Relaxed structures from a DFT study of these cases:
- Cu on In's site with added H near the interface of amorphous Al2O3 on bixbyite In2O3(001)
- Cu on In's site near the interface of amorphous Al2O3 on bixbyite In2O3(001)

They can include metastable forms and reference structures, such as a clean host or a free molecule. Learned potentials proposed many of the starting structures, and made any amorphous part.

A periodic cell (Al44CuHIn47O138, charge +3), relaxed in r2SCAN:
231
Lattice="10.1571 0 0 0 10.1571 0 0 0 26.5713" pbc="T T T"
O 9.744 3.26 0.023
O 2.814 4.409 0.028
O 6.652 4.061 0.123
O 3.935 9.311 0.302
In 2.675 7.715 0.95
In 0.014 4.996 1.077
In 0.236 9.768 1.058
In 7.968 2.671 1.176
In 5.355 5.381 1.223
In 7.616 7.718 1.169
In 5.316 0.443 1.296
In 2.806 2.594 1.27
O 1.262 6.343 2.016
O 9.367 1.213 2.073
O 4.309 3.907 2.228
O 6.36 9.048 2.174
O 4.027 6.718 2.307
O 1.412 3.636 2.439
O 1.757 9.095 2.401
O 8.803 4.124 2.503
O 6.813 6.276 2.524
O 9.127 8.608 2.463
O 3.745 1.21 2.58
O 6.583 1.672 2.605
In 2.751 5.167 3.282
In 7.901 0.082 3.365
In 0.544 7.711 3.639
In 10.076 2.66 3.664
In 5.573 7.689 3.698
In 5.026 2.613 3.785
In 2.728 0.075 4.022
In 7.842 5.202 4.088
O 1.445 1.693 4.766
O 1.796 6.324 4.793
O 9.174 6.788 4.812
O 4.07 8.665 4.757
O 8.846 1.248 4.873
O 6.534 3.63 4.851
O 3.74 4.1 4.869
O 6.858 9.15 4.865
O 9.296 4.005 5.232
O 1.306 9.072 5.205
O 4.19 1.279 5.274
O 6.407 6.404 5.261
In 0.233 0.472 6.229
In 2.795 2.666 6.194
In 5.309 4.857 6.243
In 0.24 5.561 6.199
In 2.744 7.733 6.208
In 7.837 7.778 6.235
In 5.313 9.932 6.239
In 7.884 2.667 6.255
O 1.376 4.026 7.102
O 6.456 1.323 7.194
O 4.183 6.408 7.183
O 9.259 9.122 7.208
O 1.82 1.233 7.527
O 3.704 9.173 7.534
O 4.156 3.611 7.617
O 6.924 4.099 7.585
O 8.809 6.347 7.588
O 1.407 6.777 7.611
O 6.485 8.722 7.649
O 9.218 1.764 7.71
In 2.797 5.21 8.4
In 7.84 0.137 8.466
In 0.691 2.7 8.688
In 5.653 2.651 8.78
In 10.032 7.717 8.777
In 4.913 7.789 8.763
In 2.724 0.133 9.103
In 7.739 5.319 9.095
O 1.924 3.998 9.817
O 4.076 1.696 9.912
O 6.468 6.835 9.87
O 1.361 8.73 9.871
O 6.875 1.281 9.983
O 3.702 6.375 9.954
O 8.761 9.062 9.957
O 6.46 4.074 10.297
O 4.105 9.127 10.317
O 1.264 1.316 10.353
O 9.536 3.465 10.385
O 9.281 6.165 10.395
H 10.001 2.764 10.892
In 5.179 0.505 11.348
In 2.702 2.698 11.29
In 5.251 5.599 11.315
In 2.687 7.794 11.271
In 0.131 9.946 11.336
In 7.683 2.733 11.439
Cu 0.15 4.975 11.429
In 7.735 7.753 11.368
O 4.126 4.034 12.176
O 1.103 6.363 12.231
O 6.27 9.114 12.24
O 9.17 1.344 12.368
O 1.173 3.803 12.547
O 6.744 6.373 12.646
O 6.325 1.765 12.683
O 3.96 6.864 12.695
O 9.094 8.735 12.68
O 1.672 9.093 12.67
O 3.515 1.343 12.839
O 8.581 4.055 12.799
In 2.657 5.282 13.34
In 7.658 0.12 13.447
In 4.841 2.747 13.9
In 0.382 7.677 13.86
In 9.89 2.797 13.952
In 5.431 7.775 13.97
In 7.797 5.327 14.232
In 2.468 0.097 14.281
O 3.663 4.251 14.794
O 8.857 7 14.926
O 6.912 8.984 14.889
O 4.075 9.092 15.021
O 1.005 1.513 15.075
O 6.623 3.602 15.117
O 8.611 1.161 15.199
O 5.725 1.285 15.22
O 1.977 6.378 15.168
O 5.981 6.164 15.281
O 9.287 4.197 15.438
O 1.024 8.994 15.428
Al 7.185 2.036 15.804
Al 7.947 8.127 15.958
Al 4.683 0.209 16.097
Al 10.064 0.24 16.101
O 3.257 1.229 16.307
Al 5.956 4.763 16.294
Al 3.012 4.996 16.277
O 1.561 3.971 16.491
Al 1.656 7.404 16.648
Al 1.834 2.172 16.754
Al 0.009 4.843 16.802
O 9.066 9.117 16.934
O 4.54 4.123 17.127
O 0.125 6.577 17.265
O 7.405 4.913 17.397
O 6.985 7.658 17.351
O 0.535 1.161 17.538
O 2.979 6.304 17.532
O 5.572 10.011 17.547
O 7.277 2.126 17.57
O 1.392 8.623 17.973
Al 9.799 8.162 18.339
Al 7.966 3.533 18.441
O 9.725 4.027 18.419
Al 7.419 6.35 18.397
O 2.352 2.829 18.537
Al 5.821 8.459 18.486
Al 4.073 3.242 18.575
Al 6.481 0.898 18.714
O 4.134 8.235 18.952
Al 0.682 0.749 19.27
Al 3.73 6.439 19.261
O 5.907 6.54 19.253
Al 2.525 8.789 19.283
O 4.956 1.87 19.383
O 8.724 6.986 19.443
Al 1.028 3.608 19.482
O 6.79 9.46 19.577
O 9.696 9.546 19.629
O 6.865 3.976 19.732
O 4.139 4.614 19.676
O 2.378 0.311 19.77
O 7.665 1.502 20.052
O 2.122 7.271 20.084
O 0.217 2.199 20.226
O 1.758 4.734 20.65
Al 5.84 5.324 20.608
Al 8.19 9.895 20.648
Al 3.871 1.034 20.746
Al 6.431 2.607 20.913
O 4.307 6.356 21.194
Al 8.432 6.832 21.238
Al 3.556 4.247 21.442
Al 1.464 6.34 21.411
O 3.027 2.444 21.522
Al 9.214 2.315 21.625
O 5.49 1.233 21.719
O 5.362 3.96 21.781
O 7.151 5.778 21.761
O 7.849 8.436 21.792
O 3.67 9.5 21.753
O 9.923 6.17 21.972
O 9.095 0.579 22.057
O 7.699 3.029 22.114
Al 3.927 7.749 22.17
O 0.145 3.392 22.609
O 2.28 7.305 22.725
Al 1.84 2.801 22.897
O 1.444 0.946 23.012
O 2.794 4.468 23.046
Al 6.773 4.267 23.097
Al 2.897 10.146 23.188
Al 6.94 8.365 23.325
Al 10.099 0.077 23.404
Al 5.678 1.198 23.449
Al 9.838 4.97 23.372
O 5.196 7.857 23.471
O 0.055 8.562 23.951
O 6.877 10.065 23.999
O 4.08 0.88 24.134
O 8.297 4.719 24.142
O 6.087 2.741 24.165
O 5.901 5.361 24.284
O 0.828 5.79 24.524
O 7.855 7.38 24.455
Al 1.698 7.626 24.458
O 2.536 9.224 24.605
O 1.693 3.066 24.692
O 9.478 1.051 24.829
Al 2.423 4.831 24.778
Al 4.911 6.691 24.852
O 3.162 6.638 25.196
Al 7.395 5.761 25.303
Al 7.894 0.393 25.384
Al 9.382 7.79 25.385
Al 0.515 2.173 25.602
Al 3.267 0.332 25.729
Al 5.519 2.957 25.798
O 4.123 4.39 25.822
O 6.011 6.807 26.326
O 0.879 8.002 26.281
O 8.569 9.178 26.33
O 6.882 1.351 26.431
O 1.639 1.06 26.543
O 4.29 1.803 26.498
O 8.77 6.334 26.528

A periodic cell (Al44CuHIn47O138, charge +4, net moment 1 μB), relaxed in r2SCAN:
231
Lattice="10.1571 0 0 0 10.1571 0 0 0 26.5713" pbc="T T T"
O 9.646 3.238 0.013
O 2.013 4.421 0.035
O 6.683 4.137 0.072
O 3.911 9.37 0.312
In 2.646 7.786 0.999
In 0.069 4.977 1.051
In 0.197 9.804 1.078
In 7.929 2.711 1.187
In 5.323 5.413 1.2
In 7.611 7.739 1.187
In 5.279 0.507 1.294
In 2.738 2.663 1.25
O 9.317 1.237 2.084
O 1.25 6.384 2.059
O 4.207 3.978 2.164
O 6.332 9.09 2.154
O 4.002 6.757 2.308
O 1.714 9.148 2.423
O 1.387 3.634 2.547
O 8.79 4.157 2.502
O 6.769 6.301 2.509
O 9.095 8.64 2.474
O 3.687 1.273 2.575
O 6.523 1.733 2.598
In 2.69 5.212 3.313
In 7.849 0.119 3.355
In 10.02 2.691 3.687
In 0.5 7.739 3.658
In 5.525 7.731 3.678
In 4.942 2.66 3.773
In 2.674 0.133 4.034
In 7.798 5.227 4.071
O 4.017 8.707 4.748
O 1.38 1.727 4.824
O 6.462 3.672 4.821
O 1.739 6.344 4.84
O 9.122 6.806 4.797
O 8.779 1.281 4.867
O 3.677 4.122 4.884
O 6.802 9.186 4.851
O 6.339 6.436 5.239
O 1.258 9.107 5.216
O 4.117 1.331 5.288
O 9.238 4.03 5.259
In 0.176 0.512 6.232
In 2.715 2.703 6.245
In 7.801 2.697 6.231
In 5.232 4.901 6.239
In 0.176 5.58 6.225
In 2.694 7.767 6.209
In 7.775 7.791 6.204
In 5.252 9.965 6.212
O 6.364 1.364 7.182
O 1.295 4.053 7.236
O 4.11 6.436 7.19
O 9.2 9.141 7.176
O 6.814 4.131 7.546
O 3.659 9.207 7.529
O 1.731 1.291 7.593
O 8.755 6.382 7.55
O 1.359 6.815 7.633
O 6.438 8.754 7.625
O 9.133 1.753 7.671
O 4.038 3.671 7.686
In 7.774 0.17 8.406
In 2.688 5.243 8.447
In 4.887 7.801 8.729
In 9.983 7.807 8.724
In 0.52 2.715 8.777
In 5.604 2.705 8.764
In 2.711 0.169 9.092
In 7.755 5.282 9.053
O 6.441 6.842 9.837
O 6.849 1.307 9.949
O 4.042 1.747 9.92
O 9.172 3.781 9.868
O 3.672 6.364 9.944
O 1.348 8.769 9.871
O 8.747 9.196 9.947
O 1.631 4.201 10.086
O 6.412 4.071 10.301
O 9.215 6.448 10.325
O 4.111 9.154 10.303
O 1.272 1.381 10.38
Cu 0.051 4.99 11.029
In 2.695 7.783 11.234
In 5.228 0.543 11.302
In 2.704 2.692 11.319
In 7.848 2.76 11.27
In 5.283 5.602 11.252
In 7.741 7.799 11.285
In 0.146 9.971 11.3
O 4.131 4.044 12.15
O 6.3 9.14 12.227
O 1.212 6.244 12.258
O 9.191 1.362 12.372
O 9.012 4.235 12.519
O 6.464 1.856 12.616
O 6.85 6.338 12.597
O 4.072 6.908 12.64
O 1.714 9.111 12.644
H 0.835 4.13 12.692
O 9.126 8.728 12.673
O 3.627 1.308 12.833
O 1.494 3.503 13.039
In 7.666 0.135 13.42
In 2.847 5.331 13.376
In 0.47 7.657 13.72
In 4.933 2.727 13.843
In 5.538 7.744 13.918
In 9.958 2.546 13.986
In 7.904 5.247 14.091
In 2.592 0.017 14.251
O 3.956 4.343 14.825
O 7.068 8.887 14.824
O 6.701 3.56 15.041
O 9.023 6.913 14.998
O 4.185 9.039 15.005
O 1.092 1.301 15.102
O 8.687 1.098 15.204
O 5.84 1.195 15.159
O 6.226 6.177 15.232
O 2.16 6.294 15.195
O 9.277 4.021 15.296
O 1.081 8.824 15.433
Al 7.256 2.004 15.779
Al 7.978 8.044 15.991
Al 10.156 0.123 16.108
Al 4.782 0.155 16.088
Al 5.992 4.745 16.197
O 3.377 1.195 16.301
O 1.612 3.811 16.322
Al 3.043 4.928 16.271
Al 1.594 7.312 16.59
Al 0.035 4.605 16.656
Al 1.925 2.063 16.752
O 0.002 6.392 16.899
O 9.087 9.075 16.949
O 4.609 4.154 17.147
O 7.446 4.868 17.359
O 7.024 7.61 17.372
O 7.285 2.086 17.54
O 0.62 1.07 17.551
O 2.724 6.106 17.641
O 5.591 9.918 17.57
O 1.311 8.445 17.999
O 9.774 3.96 18.329
Al 7.971 3.487 18.426
Al 7.528 6.298 18.389
O 2.391 2.851 18.499
Al 9.73 8.336 18.468
Al 4.13 3.247 18.573
Al 5.846 8.346 18.567
Al 6.481 0.856 18.706
O 4.102 8.045 18.878
Al 2.538 8.753 19.236
Al 0.734 0.806 19.316
Al 3.459 6.323 19.342
O 4.971 1.851 19.361
O 6.153 6.625 19.397
O 8.865 6.995 19.411
Al 1.079 3.647 19.453
O 6.801 9.446 19.605
O 2.424 0.283 19.719
O 6.902 3.995 19.715
O 4.192 4.615 19.676
O 9.7 9.654 19.681
O 7.668 1.512 20.008
O 0.27 2.26 20.242
O 2.075 7.333 20.168
O 1.817 4.814 20.583
Al 5.873 5.358 20.612
Al 8.169 9.952 20.699
Al 3.916 1.041 20.753
Al 6.484 2.625 20.902
O 4.275 6.337 21.193
Al 8.441 6.841 21.234
O 3.055 2.46 21.512
Al 3.616 4.261 21.472
Al 1.466 6.361 21.492
O 5.538 1.245 21.707
Al 9.299 2.359 21.676
O 5.409 3.967 21.774
O 7.174 5.783 21.805
O 7.88 8.449 21.797
O 3.695 9.52 21.752
O 9.921 6.166 21.976
O 9.116 0.624 22.071
O 7.77 3.069 22.07
Al 3.94 7.757 22.172
O 0.206 3.432 22.652
O 2.312 7.332 22.767
Al 1.894 2.827 22.932
O 1.461 0.979 23.024
Al 6.827 4.261 23.086
O 2.803 4.476 23.053
Al 2.913 0 23.195
Al 6.969 8.354 23.339
Al 10.109 0.093 23.427
Al 5.705 1.195 23.445
Al 9.854 5.008 23.414
O 5.214 7.853 23.463
O 0.05 8.578 23.958
O 6.888 10.057 23.996
O 4.093 0.913 24.124
O 6.179 2.732 24.123
O 8.301 4.723 24.161
O 5.882 5.364 24.272
O 0.864 5.843 24.486
O 7.853 7.35 24.468
Al 1.697 7.646 24.498
O 2.54 9.254 24.616
O 9.466 1.064 24.825
O 1.71 3.072 24.756
Al 2.517 4.87 24.842
Al 4.92 6.734 24.875
O 3.181 6.658 25.258
Al 7.879 0.416 25.396
Al 7.409 5.714 25.387
Al 9.374 7.795 25.4
Al 0.471 2.187 25.63
O 4.279 4.365 25.555
Al 3.247 0.389 25.738
Al 5.531 3.014 25.729
O 6.014 6.826 26.322
O 0.879 8.026 26.288
O 8.555 9.193 26.33
O 6.846 1.384 26.419
O 4.253 1.892 26.485
O 1.607 1.084 26.557
O 8.784 6.347 26.551

A periodic cell (Al44CuHIn47O138, charge +4, net moment 1 μB), relaxed in r2SCAN:
231
Lattice="10.1571 0 0 0 10.1571 0 0 0 26.5713" pbc="T T T"
O 9.657 3.242 0.01
O 2.012 4.423 0.033
O 6.696 4.143 0.07
O 3.927 9.372 0.301
In 0.08 4.982 1.046
In 2.663 7.782 0.984
In 0.212 9.803 1.072
In 2.75 2.663 1.246
In 7.946 2.714 1.184
In 5.338 5.417 1.197
In 7.622 7.743 1.188
In 5.295 0.506 1.286
O 9.334 1.236 2.084
O 1.268 6.384 2.05
O 4.228 3.974 2.153
O 6.344 9.092 2.16
O 4.019 6.758 2.304
O 1.736 9.144 2.413
O 8.809 4.155 2.501
O 6.786 6.298 2.513
O 9.112 8.639 2.471
O 3.708 1.272 2.569
O 6.547 1.73 2.594
O 1.408 3.632 2.55
In 2.715 5.209 3.303
In 7.868 0.115 3.354
In 0.524 7.734 3.645
In 10.046 2.68 3.685
In 5.549 7.722 3.685
In 4.977 2.658 3.76
In 2.705 0.117 4.022
In 7.822 5.221 4.072
O 1.409 1.703 4.809
O 6.494 3.656 4.836
O 1.768 6.34 4.827
O 9.149 6.804 4.794
O 4.043 8.696 4.754
O 8.808 1.263 4.873
O 3.719 4.119 4.866
O 6.83 9.177 4.857
O 6.373 6.426 5.247
O 1.284 9.089 5.207
O 4.169 1.313 5.271
O 9.26 4.019 5.255
In 0.199 0.476 6.228
In 2.771 2.682 6.201
In 7.837 2.677 6.238
In 5.271 4.885 6.24
In 0.205 5.577 6.199
In 2.717 7.755 6.207
In 7.811 7.796 6.211
In 5.285 9.95 6.226
O 6.415 1.338 7.199
O 1.349 4.039 7.157
O 4.143 6.422 7.188
O 9.235 9.123 7.217
O 1.798 1.248 7.548
O 8.77 6.357 7.542
O 3.684 9.186 7.535
O 6.865 4.106 7.575
O 1.377 6.791 7.618
O 6.463 8.735 7.642
O 9.179 1.759 7.686
O 4.086 3.645 7.665
In 2.729 5.239 8.425
In 7.814 0.141 8.454
In 0.649 2.691 8.669
In 4.897 7.793 8.747
In 5.62 2.66 8.771
In 9.995 7.703 8.781
In 2.709 0.123 9.101
In 7.711 5.336 9.054
O 4.046 1.708 9.917
O 3.692 6.354 9.949
O 6.435 6.836 9.87
O 1.348 8.714 9.882
O 6.833 1.269 9.983
O 1.707 4.159 9.97
O 8.754 9.092 9.972
O 9.472 3.274 10.315
O 6.465 4.07 10.291
O 9.242 6.159 10.322
O 4.095 9.12 10.319
O 1.264 1.321 10.351
H 9.956 2.572 10.807
In 5.193 0.486 11.338
In 2.7 2.666 11.304
In 5.259 5.585 11.292
In 7.772 7.71 11.329
In 2.687 7.755 11.261
In 0.142 9.919 11.322
In 7.677 2.726 11.406
Cu 0.179 4.809 11.36
O 4.157 3.997 12.15
O 1.164 6.306 12.244
O 6.301 9.092 12.232
O 9.175 1.317 12.373
O 1.283 3.635 12.63
O 8.791 4.171 12.641
O 6.796 6.333 12.639
O 6.377 1.768 12.693
O 4.003 6.837 12.678
O 9.124 8.665 12.699
O 1.702 9.098 12.664
O 3.578 1.288 12.84
In 2.696 5.224 13.308
In 7.681 0.087 13.432
In 0.481 7.645 13.786
In 4.856 2.702 13.9
In 9.982 2.698 13.889
In 5.467 7.736 13.935
In 7.82 5.262 14.174
In 2.533 0.043 14.274
O 3.722 4.239 14.788
O 7.01 8.88 14.841
O 8.97 6.939 15.037
O 4.132 9.047 15.02
O 1.044 1.399 15.072
O 6.624 3.573 15.078
O 8.647 1.109 15.189
O 5.787 1.212 15.216
O 2.055 6.336 15.164
O 9.222 4.034 15.347
O 6.094 6.156 15.263
O 1.033 8.894 15.45
Al 7.231 2.017 15.775
Al 7.959 8.103 16.02
Al 4.729 0.157 16.111
Al 10.092 0.205 16.087
Al 2.973 4.957 16.246
O 3.312 1.194 16.303
Al 5.983 4.753 16.273
O 1.54 3.861 16.364
Al 1.559 7.347 16.601
Al 1.875 2.107 16.733
Al 10.126 4.648 16.695
O 10.111 6.443 16.942
O 9.058 9.133 16.967
O 4.546 4.17 17.118
O 7.434 4.884 17.391
O 7.009 7.622 17.383
O 0.58 1.115 17.541
O 7.264 2.103 17.541
O 2.702 6.147 17.616
O 5.55 9.924 17.589
O 1.299 8.48 18.007
O 9.739 3.994 18.372
Al 7.533 6.324 18.408
O 2.361 2.866 18.503
Al 7.955 3.482 18.455
Al 9.718 8.365 18.465
Al 4.096 3.264 18.561
Al 5.83 8.358 18.581
Al 6.46 0.873 18.701
O 4.088 8.05 18.893
Al 2.527 8.772 19.244
Al 0.724 0.829 19.302
Al 3.432 6.335 19.329
O 4.95 1.874 19.355
O 6.156 6.649 19.416
O 8.86 7.026 19.428
Al 1.058 3.664 19.461
O 6.791 9.468 19.607
O 2.413 0.304 19.718
O 6.875 4.013 19.724
O 4.175 4.637 19.66
O 9.692 9.68 19.683
O 7.656 1.54 19.999
O 0.261 2.272 20.25
O 2.057 7.346 20.166
O 1.807 4.831 20.587
Al 5.861 5.375 20.616
Al 3.901 1.06 20.745
Al 8.161 9.972 20.695
Al 6.467 2.642 20.903
O 4.259 6.34 21.199
Al 8.432 6.859 21.242
O 3.046 2.479 21.509
Al 3.603 4.285 21.468
Al 1.453 6.377 21.494
O 5.527 1.259 21.702
Al 9.291 2.374 21.68
O 3.687 9.527 21.746
O 5.395 3.982 21.776
O 7.163 5.798 21.814
O 7.87 8.467 21.8
O 9.911 6.179 21.984
O 9.1 0.64 22.075
O 7.76 3.084 22.067
Al 3.934 7.766 22.172
O 0.2 3.442 22.657
O 2.306 7.341 22.769
Al 1.891 2.837 22.928
O 1.456 0.986 23.017
Al 6.821 4.275 23.084
O 2.797 4.488 23.056
Al 2.907 0.008 23.19
Al 6.962 8.365 23.34
Al 10.104 0.102 23.42
Al 5.701 1.206 23.44
Al 9.851 5.018 23.418
O 5.208 7.862 23.465
O 0.047 8.587 23.956
O 6.882 10.067 23.998
O 4.089 0.922 24.117
O 6.178 2.741 24.121
O 8.296 4.733 24.162
O 5.876 5.374 24.275
O 0.862 5.852 24.492
O 7.849 7.36 24.468
Al 1.693 7.655 24.498
O 2.539 9.262 24.613
O 9.469 1.069 24.825
O 1.717 3.072 24.752
Al 2.517 4.873 24.845
Al 4.918 6.746 24.88
O 3.179 6.668 25.27
Al 7.882 0.421 25.394
Al 7.41 5.723 25.388
Al 9.373 7.804 25.397
Al 0.48 2.188 25.627
O 4.291 4.378 25.556
Al 3.255 0.394 25.732
Al 5.538 3.023 25.728
O 6.019 6.835 26.324
O 0.878 8.036 26.288
O 8.556 9.199 26.33
O 6.854 1.392 26.419
O 4.263 1.897 26.479
O 8.788 6.353 26.549
O 1.617 1.087 26.556

A periodic cell (Al44CuHIn47O138, net moment 1 μB), relaxed in r2SCAN:
231
Lattice="10.1571 0 0 0 10.1571 0 0 0 26.5713" pbc="T T T"
O 6.502 4.017 0.124
O 1.967 4.498 0.263
O 3.892 9.455 0.344
In 2.688 7.75 0.949
In 7.886 2.677 1.119
In 0.094 4.941 1.081
In 7.612 7.736 1.147
In 0.223 9.812 1.068
In 5.302 0.552 1.248
In 2.715 2.77 1.235
In 5.358 5.418 1.258
O 9.324 1.22 2.093
O 1.209 6.417 2.137
O 6.319 9.076 2.141
O 4.215 4.012 2.221
O 4.019 6.774 2.336
O 1.733 9.144 2.408
O 3.676 1.317 2.542
O 8.751 4.115 2.486
O 6.805 6.317 2.533
O 9.086 8.634 2.474
O 6.52 1.72 2.623
O 1.38 3.615 2.682
In 7.837 0.098 3.329
In 2.67 5.225 3.313
In 9.99 2.648 3.688
In 0.493 7.732 3.654
In 5.537 7.734 3.682
In 4.939 2.657 3.757
In 2.685 0.119 3.986
In 7.802 5.197 4.071
O 1.363 1.657 4.817
O 6.46 3.647 4.84
O 9.121 6.782 4.825
O 4.018 8.691 4.768
O 8.755 1.24 4.872
O 3.684 4.117 4.89
O 1.744 6.33 4.88
O 6.81 9.161 4.864
O 1.268 9.069 5.205
O 4.129 1.3 5.264
O 9.212 4.004 5.266
O 6.339 6.411 5.255
In 0.164 0.436 6.214
In 2.716 2.67 6.19
In 7.795 2.664 6.248
In 5.233 4.868 6.25
In 0.173 5.556 6.227
In 2.682 7.74 6.229
In 7.777 7.755 6.234
In 5.246 9.934 6.219
O 1.298 4.003 7.13
O 6.361 1.326 7.199
O 4.105 6.401 7.211
O 9.21 9.069 7.208
O 1.769 1.208 7.54
O 9.149 1.675 7.637
O 6.813 4.099 7.578
O 8.748 6.331 7.607
O 6.423 8.717 7.639
O 3.656 9.171 7.552
O 4.045 3.62 7.654
O 1.343 6.773 7.659
In 7.777 0.122 8.424
In 2.682 5.192 8.452
In 0.595 2.623 8.682
In 5.573 2.671 8.784
In 9.968 7.696 8.832
In 4.859 7.768 8.761
In 2.696 0.141 9.12
In 7.721 5.27 9.117
O 9.08 3.573 9.711
O 4.009 1.732 9.949
O 1.686 4.03 9.883
O 6.411 6.826 9.866
O 1.332 8.733 9.895
O 6.818 1.268 9.958
O 3.636 6.364 9.974
O 8.726 9.139 9.956
H 9.728 4.14 10.173
O 1.244 1.323 10.349
O 6.372 4.051 10.323
O 4.096 9.14 10.327
O 9.19 6.295 10.485
In 5.164 0.539 11.348
In 7.761 2.699 11.308
In 2.593 2.751 11.324
In 5.232 5.599 11.299
In 2.682 7.821 11.307
In 7.733 7.76 11.327
In 0.115 9.982 11.314
Cu 0.008 5.171 11.862
O 4.097 4.042 12.172
O 6.272 9.136 12.245
O 9.163 1.373 12.372
O 1.265 6.512 12.359
O 8.702 4.112 12.604
O 6.771 6.361 12.637
O 6.388 1.812 12.655
O 1.25 3.809 12.75
O 4.03 6.888 12.694
O 9.086 8.78 12.67
O 1.677 9.218 12.671
O 3.561 1.351 12.844
In 7.655 0.131 13.443
In 2.726 5.304 13.39
In 0.4 7.773 13.832
In 4.884 2.744 13.865
In 9.971 2.743 13.908
In 5.498 7.758 13.952
In 7.846 5.315 14.163
In 2.548 0.09 14.29
O 3.796 4.26 14.82
O 8.903 6.994 14.877
O 6.962 8.971 14.908
O 4.138 9.052 15.008
O 1.042 1.441 15.084
O 6.699 3.579 15.092
O 8.661 1.137 15.204
O 5.773 1.249 15.215
O 9.328 4.186 15.325
O 6.084 6.157 15.278
O 2.13 6.311 15.261
O 1.098 8.934 15.466
Al 7.228 2.005 15.79
Al 7.99 8.081 15.964
Al 4.758 0.139 16.104
Al 10.119 0.193 16.101
O 3.324 1.171 16.274
Al 6.016 4.745 16.272
Al 3.043 4.941 16.293
O 1.585 3.886 16.426
Al 1.899 2.105 16.732
Al 0.038 4.787 16.722
Al 1.673 7.318 16.685
O 9.125 9.075 16.936
O 4.618 4.092 17.128
O 0.106 6.519 17.206
O 7.459 4.873 17.398
O 7.063 7.603 17.374
O 0.617 1.09 17.539
O 7.291 2.058 17.558
O 5.565 9.889 17.593
O 2.85 6.129 17.651
O 1.459 8.512 18.041
O 9.756 3.94 18.319
Al 7.994 3.466 18.418
Al 7.588 6.315 18.413
Al 9.858 8.138 18.369
O 2.44 2.779 18.473
Al 4.162 3.195 18.565
Al 5.849 8.29 18.587
Al 6.508 0.805 18.72
O 4.138 7.997 18.996
Al 0.754 0.704 19.276
O 5.007 1.808 19.384
Al 1.086 3.59 19.359
Al 3.37 6.224 19.405
O 6.199 6.583 19.404
Al 2.593 8.714 19.373
O 8.899 6.948 19.46
O 6.813 9.399 19.61
O 9.737 9.534 19.618
O 6.927 3.903 19.726
O 4.281 4.558 19.666
O 2.454 0.269 19.775
O 7.715 1.439 20.038
O 0.298 2.191 20.174
O 1.875 4.864 20.279
O 2.104 7.314 20.309
Al 5.943 5.306 20.604
Al 8.232 9.828 20.667
Al 3.937 1.008 20.778
Al 6.492 2.558 20.919
O 4.293 6.259 21.223
Al 8.57 6.776 21.264
Al 3.691 4.235 21.43
O 3.107 2.47 21.52
Al 9.271 2.262 21.572
Al 1.662 6.158 21.649
O 5.544 1.213 21.737
O 7.31 5.67 21.741
O 5.451 3.936 21.795
O 7.902 8.363 21.806
O 3.743 9.487 21.775
O 9.172 0.531 22.023
O 10.053 6.108 22.013
O 7.765 2.943 22.105
Al 3.996 7.713 22.204
O 0.158 3.379 22.516
O 2.508 4.668 22.716
Al 1.837 2.846 22.824
O 1.498 0.961 22.944
O 2.405 7.344 22.87
Al 6.941 4.227 23.088
Al 2.941 10.145 23.206
Al 0.011 0.066 23.402
Al 9.959 4.944 23.412
Al 6.952 8.281 23.351
Al 5.743 1.176 23.482
O 5.227 7.732 23.498
O 0.117 8.562 23.957
O 6.913 10.01 23.986
O 4.121 0.908 24.125
O 6.175 2.72 24.167
O 8.436 4.656 24.176
O 6.129 5.383 24.172
O 7.958 7.36 24.444
Al 1.764 7.697 24.547
O 1.677 3.13 24.606
O 0.861 5.861 24.569
O 2.504 9.344 24.662
O 9.505 1.042 24.787
Al 4.841 6.352 24.896
Al 2.34 4.853 25.146
O 4.124 4.577 25.319
Al 7.496 5.777 25.272
Al 7.939 0.338 25.381
Al 9.458 7.756 25.398
O 3.145 6.802 25.451
Al 0.485 2.236 25.579
Al 5.285 3.26 25.582
Al 3.246 0.461 25.753
O 6.033 6.724 26.296
O 0.889 8.059 26.327
O 8.622 9.133 26.314
O 4.238 1.994 26.435
O 1.609 1.155 26.534
O 6.956 1.161 26.52
O 8.802 6.324 26.549
O 9.603 3.209 26.56
